Relaxed structures: HfTe4

In HfTe4, one Te atom in 24 was replaced by Br or I. All runs used one cell of 30 atoms, in which the atoms and the lattice relaxed.

HfTe4 (C2/c), relaxed in PBEsol:
{"group": "C2/c", "cell": {"a": 9.188, "b": 9.202, "c": 7.096, "beta": 90.08}, "sites": [["Hf", "4e", 0, 0, 0.75], ["Te", "8f", 0.094, 0.238, 0.5], ["Te", "8f", 0.2384, 0.0941, 0.0003]]}

HfTe4 (C2/c), relaxed in r2SCAN:
{"group": "C2/c", "cell": {"a": 9.391, "b": 9.395, "c": 7.331, "beta": 90.01}, "sites": [["Hf", "4e", 0, 0, 0.25], ["Te", "8f", 0.0967, 0.2318, 0.5], ["Te", "8f", 0.2317, 0.0966, 0]]}

Br substituting for Te in HfTe4 (C2/c), 1 in 24, relaxed in PBEsol:
30
Lattice="6.5399 -6.5274 -0.0024 -6.5319 0.0053 -7.0809 6.5291 6.5141 -7.0832" pbc="T T T"
Hf 6.538 -0.008 -12.42
Te 4.372 -0.939 -10.654
Te 2.203 0.947 -10.681
Te 8.7 0.933 -10.66
Te -0.912 2.171 -10.648
Te 5.61 2.164 -10.648
Te 0.94 4.365 -10.65
Hf 0.062 0.046 -8.899
Hf 6.532 -0.018 -8.887
Br 0.819 -4.465 -7.066
Te 5.614 -2.203 -7.102
Te -1.004 -1.922 -7.064
Te -4.444 -1.063 -7.072
Te 8.706 -0.978 -7.113
Te 2.167 -0.913 -7.064
Te -2.164 0.781 -7.072
Te 4.386 0.909 -7.099
Te 10.842 0.912 -7.081
Te 7.466 2.134 -7.11
Te 0.958 2.169 -7.074
Te 5.576 4.322 -7.084
Hf 6.543 -0.023 -5.345
Hf 0.05 0.059 -5.235
Te 5.616 -4.336 -3.498
Te 7.49 -2.16 -3.54
Te 0.94 -2.142 -3.516
Te -2.146 -0.905 -3.518
Te 4.398 -0.92 -3.538
Te 2.197 0.95 -3.449
Hf 0.002 0.009 -1.713

Br substituting for Te in HfTe4 (C2/c), 1 in 24, relaxed in r2SCAN:
30
Lattice="6.6882 -6.6908 -0.0032 -6.6773 0.0074 -7.2957 6.6703 6.6693 -7.2961" pbc="T T T"
Hf 6.673 -0.021 -12.787
Te 4.491 -0.907 -10.974
Te 2.234 0.915 -11.009
Te 8.863 0.892 -10.992
Te -0.875 2.202 -10.969
Te 5.798 2.194 -10.979
Te 0.9 4.497 -10.967
Hf 6.672 -0.028 -9.164
Hf 0.082 0.074 -9.184
Br 0.811 -4.58 -7.287
Te 5.819 -2.242 -7.312
Te -1.029 -1.848 -7.275
Te -4.654 -1.083 -7.284
Te 2.206 -0.873 -7.277
Te 8.893 -0.938 -7.33
Te -2.256 0.688 -7.284
Te 4.511 0.857 -7.309
Te 11.128 0.878 -7.298
Te 7.573 2.11 -7.329
Te 0.929 2.187 -7.286
Te 5.764 4.421 -7.302
Hf 6.692 -0.039 -5.5
Hf 0.069 0.09 -5.377
Te 5.807 -4.462 -3.599
Te 0.91 -2.163 -3.638
Te 7.607 -2.191 -3.633
Te -2.166 -0.859 -3.63
Te 4.534 -0.89 -3.638
Te 2.235 0.909 -3.542
Hf -0.002 0 -1.773

Br substituting for Te in HfTe4 (C2/c), 1 in 24, relaxed in HSE06:
30
Lattice="6.6466 -6.6513 -0.002 -6.6357 0.0087 -7.262 6.6272 6.6295 -7.2621" pbc="T T T"
Hf 6.631 -0.022 -12.717
Te 2.237 0.918 -10.965
Te 4.448 -0.904 -10.919
Te 8.825 0.886 -10.932
Te -0.875 2.208 -10.925
Te 5.758 2.193 -10.919
Te 0.897 4.456 -10.913
Hf 0.084 0.081 -9.153
Hf 6.631 -0.029 -9.114
Te 5.77 -2.242 -7.276
Te 8.854 -0.937 -7.293
Te -2.262 0.678 -7.253
Te 4.467 0.86 -7.272
Te 11.045 0.872 -7.26
Te 7.533 2.115 -7.292
Te 0.916 2.193 -7.257
Te 5.727 4.378 -7.265
Br 0.792 -4.557 -7.249
Te -1.027 -1.827 -7.246
Te -4.614 -1.081 -7.248
Te 2.205 -0.864 -7.247
Hf 6.65 -0.039 -5.476
Hf 0.074 0.095 -5.353
Te 5.771 -4.421 -3.582
Te 0.907 -2.165 -3.618
Te 7.567 -2.191 -3.621
Te -2.163 -0.858 -3.617
Te 4.491 -0.891 -3.619
Te 2.237 0.904 -3.524
Hf -0.003 -0.003 -1.765

I substituting for Te in HfTe4 (C2/c), 1 in 24, relaxed in PBEsol:
30
Lattice="6.5438 -6.5661 0 -6.5311 0.0127 -7.0987 6.5212 6.5435 -7.1012" pbc="T T T"
Hf 6.53 -0.036 -12.421
Te 4.363 -0.949 -10.656
Te 2.192 0.94 -10.696
Te 8.698 0.907 -10.663
Te 5.607 2.15 -10.66
Te -0.918 2.176 -10.673
Te 0.925 4.38 -10.661
Hf 6.532 -0.03 -8.891
Hf 0.042 0.052 -8.915
I 0.935 -4.33 -7.083
Te 5.615 -2.208 -7.109
Te -1.034 -1.925 -7.093
Te -4.456 -1.041 -7.093
Te 8.7 -0.988 -7.117
Te 2.175 -0.876 -7.091
Te -2.183 0.816 -7.097
Te 4.396 0.928 -7.107
Te 10.876 0.879 -7.095
Te 7.466 2.126 -7.118
Te 0.942 2.182 -7.097
Te 5.588 4.331 -7.1
Hf 6.543 -0.031 -5.346
Hf 0.033 0.057 -5.274
Te 0.928 -2.163 -3.552
Te 4.392 -0.932 -3.556
Te 5.615 -4.381 -3.517
Te 7.472 -2.178 -3.537
Te -2.15 -0.922 -3.538
Te 2.186 0.932 -3.491
Hf -0.002 -0.018 -1.751

I substituting for Te in HfTe4 (C2/c), 1 in 24, relaxed in r2SCAN:
30
Lattice="6.6916 -6.7341 -0.0002 -6.6715 0.0199 -7.3161 6.6547 6.6971 -7.319" pbc="T T T"
Hf 6.664 -0.051 -12.792
Te 4.479 -0.921 -10.983
Te 2.218 0.908 -11.03
Te 8.854 0.864 -10.997
Te -0.882 2.21 -11.001
Te 5.788 2.171 -10.99
Te 0.883 4.514 -10.985
Hf 6.67 -0.047 -9.168
Hf 0.059 0.082 -9.202
I 0.935 -4.423 -7.303
Te 5.814 -2.255 -7.324
Te -1.048 -1.848 -7.308
Te -4.665 -1.055 -7.309
Te 8.882 -0.959 -7.336
Te 2.209 -0.832 -7.307
Te -2.269 0.732 -7.312
Te 11.162 0.838 -7.317
Te 4.521 0.877 -7.322
Te 7.575 2.1 -7.34
Te 0.917 2.201 -7.312
Te 5.772 4.421 -7.324
Hf 6.686 -0.051 -5.507
Hf 0.051 0.089 -5.42
Te 0.896 -2.184 -3.671
Te -2.17 -0.879 -3.653
Te 4.524 -0.904 -3.658
Te 5.799 -4.512 -3.622
Te 7.582 -2.213 -3.636
Te 2.222 0.895 -3.585
Hf -0.005 -0.025 -1.817

I substituting for Te in HfTe4 (C2/c), 1 in 24, relaxed in HSE06:
30
Lattice="6.6486 -6.6896 0.0003 -6.6278 0.0211 -7.2799 6.6103 6.6517 -7.2831" pbc="T T T"
Hf 6.621 -0.051 -12.726
Te 2.222 0.909 -10.981
Te -0.88 2.213 -10.953
Te 4.435 -0.918 -10.928
Te 8.814 0.859 -10.94
Te 5.748 2.17 -10.932
Te 0.883 4.47 -10.93
Hf 0.062 0.088 -9.164
Hf 6.627 -0.048 -9.119
I 0.918 -4.401 -7.264
Te 5.765 -2.254 -7.288
Te -1.05 -1.826 -7.273
Te -4.62 -1.056 -7.271
Te 8.844 -0.955 -7.3
Te 2.204 -0.834 -7.272
Te -2.276 0.725 -7.276
Te 11.074 0.837 -7.28
Te 4.473 0.873 -7.285
Te 7.534 2.103 -7.303
Te 0.906 2.207 -7.278
Te 5.731 4.373 -7.286
Hf 6.643 -0.052 -5.482
Hf 0.055 0.094 -5.39
Te 0.896 -2.186 -3.651
Te 5.761 -4.465 -3.601
Te 7.54 -2.212 -3.62
Te -2.168 -0.877 -3.638
Te 4.48 -0.902 -3.637
Te 2.226 0.892 -3.563
Hf -0.004 -0.028 -1.807
